Relaxed structures: P63/mmc PdTe(10-10) on F-43m CdTe(110)

4 cells of PdTe(10-10) on 3 of CdTe(110), with [1-210] along [1-1-2]; the film is strained by −1.0% and −4.2% in the plane and +3.9% along its normal. The learned potential PET-MAD placed the film on the substrate, for up to three pairs of terminations. DFT then relaxed up to 6 Å on each side of the interface, with the rest of the substrate held and the rest of the film rigid, and the same atoms of each slab alone.

The interface (30 Cd, 32 Pd and 62 Te atoms), relaxed in r2SCAN+rVV10:
124
Lattice="4.6152 6.5269 0 -9.2304 6.5269 0 0 0 50.4" pbc="T T F"
Te -4.618 5.041 6.557
Te -0.002 5.041 6.557
Te -4.618 11.568 6.557
Cd -2.311 3.733 7.363
Cd 2.304 3.733 7.363
Cd -2.311 10.26 7.363
Cd -4.616 6.459 8.977
Cd -0.001 6.459 8.977
Cd -4.616 12.986 8.977
Te -6.926 8.105 9.105
Te -2.31 8.105 9.105
Te 2.305 8.106 9.105
Cd -2.308 3.264 11.368
Cd 2.308 3.264 11.368
Te -4.615 4.895 11.368
Te 0 4.895 11.368
Cd -2.308 9.79 11.368
Te -4.615 11.422 11.368
Cd 0 0 13.675
Te -2.308 1.632 13.675
Cd -4.615 6.527 13.675
Cd 0 6.527 13.675
Te -6.923 8.159 13.675
Te -2.308 8.159 13.675
Cd -2.308 3.264 15.983
Cd 2.308 3.264 15.983
Te -4.615 4.895 15.983
Te 0 4.895 15.983
Cd -2.308 9.79 15.983
Te -4.615 11.422 15.983
Cd 0 0 18.291
Te -2.308 1.632 18.291
Cd -4.615 6.527 18.291
Cd 0 6.527 18.291
Te -6.923 8.159 18.291
Te -2.308 8.159 18.291
Cd -2.308 3.264 20.598
Cd 2.308 3.263 20.598
Te -4.615 4.895 20.598
Te 0 4.895 20.598
Cd -2.308 9.79 20.598
Te -4.615 11.422 20.598
Cd 0 0 22.906
Te -2.308 1.632 22.906
Cd -4.615 6.527 22.906
Cd 0 6.527 22.906
Te -6.923 8.159 22.906
Te -2.308 8.159 22.906
Cd 2.297 3.39 25.101
Te -4.592 4.884 25.239
Te -0.096 4.875 25.186
Te -4.569 11.426 25.194
Cd -2.335 3.155 25.297
Cd -2.288 9.729 25.269
Cd -4.586 7.075 26.977
Cd -0.255 6.633 27.348
Te -6.984 8.4 27.427
Cd -9.024 6.457 27.535
Te 2.316 7.882 27.493
Te -2.329 8.466 27.761
Te -3.18 2.597 30.146
Te -0.72 5.698 30.113
Te -7.871 5.767 30.117
Te -5.435 9.089 30.226
Pd -0.86 3.319 31.405
Pd -3.108 5.05 31.366
Pd -5.484 6.634 31.419
Pd 1.461 6.642 31.44
Pd -7.777 8.229 31.446
Pd -0.861 8.2 31.382
Pd -3.153 9.898 31.458
Pd -5.502 11.507 31.459
Te -5.378 4.148 32.493
Te -3.207 7.481 32.545
Te -0.864 0.917 32.58
Te 1.442 4.155 32.552
Te -2.011 4.184 33.866
Te -6.622 7.416 33.89
Te 0.28 7.443 33.877
Te -4.31 10.705 33.894
Pd -2.018 1.733 35.099
Pd -4.337 3.377 35.06
Pd -6.631 4.984 35.116
Pd 0.307 4.984 35.08
Pd -8.949 6.633 35.105
Pd -2.022 6.63 35.075
Pd -4.31 8.249 35.087
Pd -6.636 9.883 35.094
Te 0.291 2.551 36.362
Te -4.324 5.814 36.362
Te 2.599 5.814 36.362
Te -2.017 9.077 36.362
Te -3.171 2.55 37.56
Te -7.786 5.813 37.56
Te -0.863 5.813 37.56
Te -5.478 9.077 37.56
Pd -0.873 3.373 38.83
Pd -3.171 4.996 38.832
Pd -5.488 6.637 38.83
Pd 1.434 6.637 38.83
Pd -7.786 8.259 38.832
Pd -0.864 8.259 38.832
Pd -3.181 9.9 38.83
Pd -5.479 11.523 38.832
Te -0.87 0.922 40.062
Te -5.485 4.185 40.062
Te 1.438 4.185 40.062
Te -3.177 7.449 40.062
Te -2.025 4.186 41.407
Te -6.64 7.449 41.407
Te 0.283 7.449 41.407
Te -4.332 10.713 41.407
Pd -2.004 1.724 42.523
Pd -4.353 3.384 42.529
Pd -6.619 4.987 42.523
Pd 0.304 4.987 42.523
Pd -8.968 6.648 42.529
Pd -2.045 6.648 42.529
Pd -4.311 8.251 42.523
Pd -6.66 9.911 42.529
Te 0.283 2.555 43.812
Te -4.332 5.818 43.812
Te 2.591 5.818 43.812
Te -2.024 9.081 43.812

The strained slab of P63/mmc PdTe(10-10) alone (32 Pd and 32 Te atoms), relaxed in r2SCAN+rVV10:
64
Lattice="4.6152 6.5269 0 -9.2304 6.5269 0 0 0 26.88" pbc="T T F"
Te -3.176 2.558 6.632
Te -7.792 5.822 6.632
Te -0.869 5.822 6.632
Te -5.484 9.085 6.632
Pd -0.876 3.379 7.9
Pd -3.169 5 7.9
Pd -5.492 6.642 7.9
Pd 1.431 6.642 7.9
Pd -7.784 8.264 7.9
Pd -0.861 8.264 7.9
Pd -3.184 9.906 7.9
Pd -5.476 11.527 7.9
Te -0.868 0.926 9.012
Te -5.483 4.189 9.012
Te 1.44 4.189 9.012
Te -3.176 7.453 9.012
Te -2.02 4.189 10.364
Te -6.635 7.452 10.364
Te 0.288 7.452 10.364
Te -4.327 10.716 10.364
Pd -2.016 1.738 11.567
Pd -4.331 3.376 11.566
Pd -6.631 5.002 11.567
Pd 0.291 5.002 11.567
Pd -8.946 6.639 11.566
Pd -2.024 6.639 11.566
Pd -4.324 8.265 11.567
Pd -6.639 9.903 11.566
Te 0.289 2.557 12.841
Te -4.326 5.82 12.841
Te 2.597 5.82 12.841
Te -2.018 9.083 12.841
Te -3.173 2.556 14.039
Te -7.788 5.819 14.039
Te -0.865 5.819 14.039
Te -5.48 9.083 14.039
Pd -0.875 3.379 15.309
Pd -3.173 5.002 15.311
Pd -5.49 6.643 15.309
Pd 1.433 6.643 15.309
Pd -7.788 8.265 15.311
Pd -0.865 8.265 15.311
Pd -3.183 9.906 15.309
Pd -5.481 11.528 15.311
Te -0.872 0.928 16.541
Te -5.487 4.191 16.541
Te 1.436 4.191 16.541
Te -3.179 7.455 16.541
Te -2.027 4.192 17.886
Te -6.642 7.455 17.886
Te 0.281 7.455 17.886
Te -4.334 10.719 17.886
Pd -2.006 1.73 19.002
Pd -4.355 3.39 19.008
Pd -6.621 4.993 19.002
Pd 0.302 4.993 19.002
Pd -8.97 6.654 19.008
Pd -2.047 6.654 19.008
Pd -4.313 8.257 19.002
Pd -6.662 9.917 19.008
Te 0.281 2.561 20.291
Te -4.334 5.824 20.291
Te 2.589 5.824 20.291
Te -2.026 9.087 20.291
